Relaxed structures: Fm-3m Ir(111) on P-3m1 BaMg2Sb2(10-11)

7 cells of Ir(111) on 1 of BaMg2Sb2(10-11), with [1-21] along [1-210]; the film is strained by +1.8% and −3.6% in the plane and +0.6% along its normal. The learned potential PET-MAD placed the film on the substrate, for up to three pairs of terminations. DFT then relaxed up to 6 Å on each side of the interface, with the rest of the substrate held and the rest of the film rigid, and the same atoms of each slab alone.

The interface (6 Ba, 42 Ir, 12 Mg and 12 Sb atoms), relaxed in r2SCAN+rVV10:
72
Lattice="4.7759 0 0 -2.3879 9.1385 0 0 0 46.08" pbc="T T F"
Mg 2.39 4.942 6.733
Sb 0.003 6.345 7.091
Ba 2.39 8.935 7.316
Sb 2.39 2.319 7.568
Mg 0.003 3.673 8.469
Mg 0.003 6.783 9.958
Sb 2.388 8.212 10.768
Ba 2.388 1.651 11.036
Sb 0 4.226 11.275
Mg 2.388 5.632 12.107
Mg 2.388 8.68 13.653
Sb 2.388 0.948 14.485
Ba 0 3.523 14.724
Sb 2.388 6.098 14.963
Mg 0 7.504 15.796
Mg 2.388 1.413 17.341
Sb 0 2.82 18.173
Ba 2.388 5.395 18.412
Sb 0 7.97 18.651
Mg 0 0.237 19.484
Mg 0 3.285 21.029
Sb 2.388 4.692 21.861
Ba -0.013 7.239 22.158
Sb -0.013 0.693 22.254
Mg 2.375 2.064 23.037
Mg 2.367 5.17 24.806
Ba 2.371 9.01 25.578
Sb -0.053 6.521 25.839
Sb 2.394 2.349 25.933
Mg 0.008 3.732 26.118
Ir 1.584 1.113 28.302
Ir 3.967 2.404 28.295
Ir 1.603 3.753 28.315
Ir -0.811 5.059 28.319
Ir 1.595 6.365 28.285
Ir -0.796 7.665 28.274
Ir 1.571 8.957 28.434
Ir 0.741 2.428 30.492
Ir 3.181 3.748 30.517
Ir 0.782 5.036 30.5
Ir -1.654 6.356 30.513
Ir -1.589 8.956 30.502
Ir 3.141 1.129 30.576
Ir 0.763 7.645 30.558
Ir -0.057 1.127 32.742
Ir 2.327 2.435 32.742
Ir -0.05 3.735 32.733
Ir 2.33 5.043 32.732
Ir -0.063 6.34 32.74
Ir 2.335 7.653 32.746
Ir -0.06 8.955 32.749
Ir 1.52 1.127 34.97
Ir 3.908 2.433 34.97
Ir 1.52 3.738 34.97
Ir -0.868 5.044 34.97
Ir 1.52 6.349 34.97
Ir -0.868 7.655 34.97
Ir 1.52 8.96 34.97
Ir 3.089 1.126 37.177
Ir 0.701 2.432 37.177
Ir 3.089 3.737 37.177
Ir 0.701 5.043 37.177
Ir 3.089 6.348 37.177
Ir 0.701 7.654 37.177
Ir -1.687 8.959 37.177
Ir -0.123 1.124 39.355
Ir 2.265 2.429 39.355
Ir -0.123 3.735 39.355
Ir 2.265 5.04 39.355
Ir -0.123 6.346 39.355
Ir 2.265 7.651 39.355
Ir -0.123 8.957 39.355

The slab of P-3m1 BaMg2Sb2(10-11) alone (6 Ba, 12 Mg and 12 Sb atoms), relaxed in r2SCAN+rVV10:
30
Lattice="4.7759 0 0 -2.3879 9.1385 0 0 0 33.6" pbc="T T F"
Mg 2.39 4.942 6.97
Sb 0.003 6.345 7.328
Ba 2.39 8.935 7.553
Sb 2.39 2.319 7.805
Mg 0.003 3.673 8.706
Mg 0.003 6.783 10.195
Sb 2.388 8.212 11.005
Ba 2.388 1.651 11.273
Sb 0 4.226 11.512
Mg 2.388 5.632 12.344
Mg 2.388 8.68 13.89
Sb 2.388 0.948 14.722
Ba 0 3.523 14.961
Sb 2.388 6.098 15.2
Mg 0 7.504 16.033
Mg 2.388 1.413 17.578
Sb 0 2.82 18.41
Ba 2.388 5.395 18.649
Sb 0 7.97 18.889
Mg 0 0.237 19.721
Mg 0 3.285 21.266
Sb 2.388 4.692 22.098
Ba -0.001 7.264 22.342
Sb -0.001 0.705 22.603
Mg 2.387 2.123 23.426
Mg 2.387 5.254 24.913
Sb -0.002 6.616 25.828
Ba 2.386 9.137 26.043
Sb 2.386 2.569 26.305
Mg -0.002 3.973 26.626

The strained slab of Fm-3m Ir(111) alone (42 Ir atoms), relaxed in r2SCAN+rVV10:
42
Lattice="4.7759 0 0 -2.3879 9.1385 0 0 0 25.6" pbc="T T F"
Ir 1.575 1.115 7.295
Ir 3.963 2.421 7.295
Ir 1.575 3.726 7.295
Ir -0.813 5.032 7.295
Ir 1.575 6.337 7.295
Ir -0.813 7.643 7.295
Ir 1.575 8.948 7.295
Ir 3.129 1.124 9.476
Ir 0.741 2.43 9.476
Ir 3.129 3.735 9.476
Ir 0.741 5.041 9.476
Ir -1.647 6.346 9.476
Ir 0.741 7.652 9.476
Ir -1.647 8.957 9.476
Ir -0.084 1.119 11.688
Ir 2.304 2.425 11.688
Ir -0.084 3.73 11.688
Ir 2.304 5.036 11.688
Ir -0.084 6.341 11.688
Ir 2.304 7.647 11.688
Ir -0.084 8.952 11.688
Ir 1.503 1.123 13.92
Ir 3.891 2.428 13.92
Ir 1.503 3.734 13.92
Ir -0.885 5.039 13.92
Ir 1.503 6.345 13.92
Ir -0.885 7.65 13.92
Ir 1.503 8.956 13.92
Ir 3.072 1.122 16.126
Ir 0.684 2.427 16.126
Ir 3.072 3.733 16.126
Ir 0.684 5.038 16.126
Ir 3.072 6.344 16.126
Ir 0.684 7.649 16.126
Ir -1.704 8.955 16.126
Ir -0.14 1.119 18.305
Ir 2.248 2.425 18.305
Ir -0.14 3.73 18.305
Ir 2.248 5.036 18.305
Ir -0.14 6.341 18.305
Ir 2.248 7.647 18.305
Ir -0.14 8.952 18.305
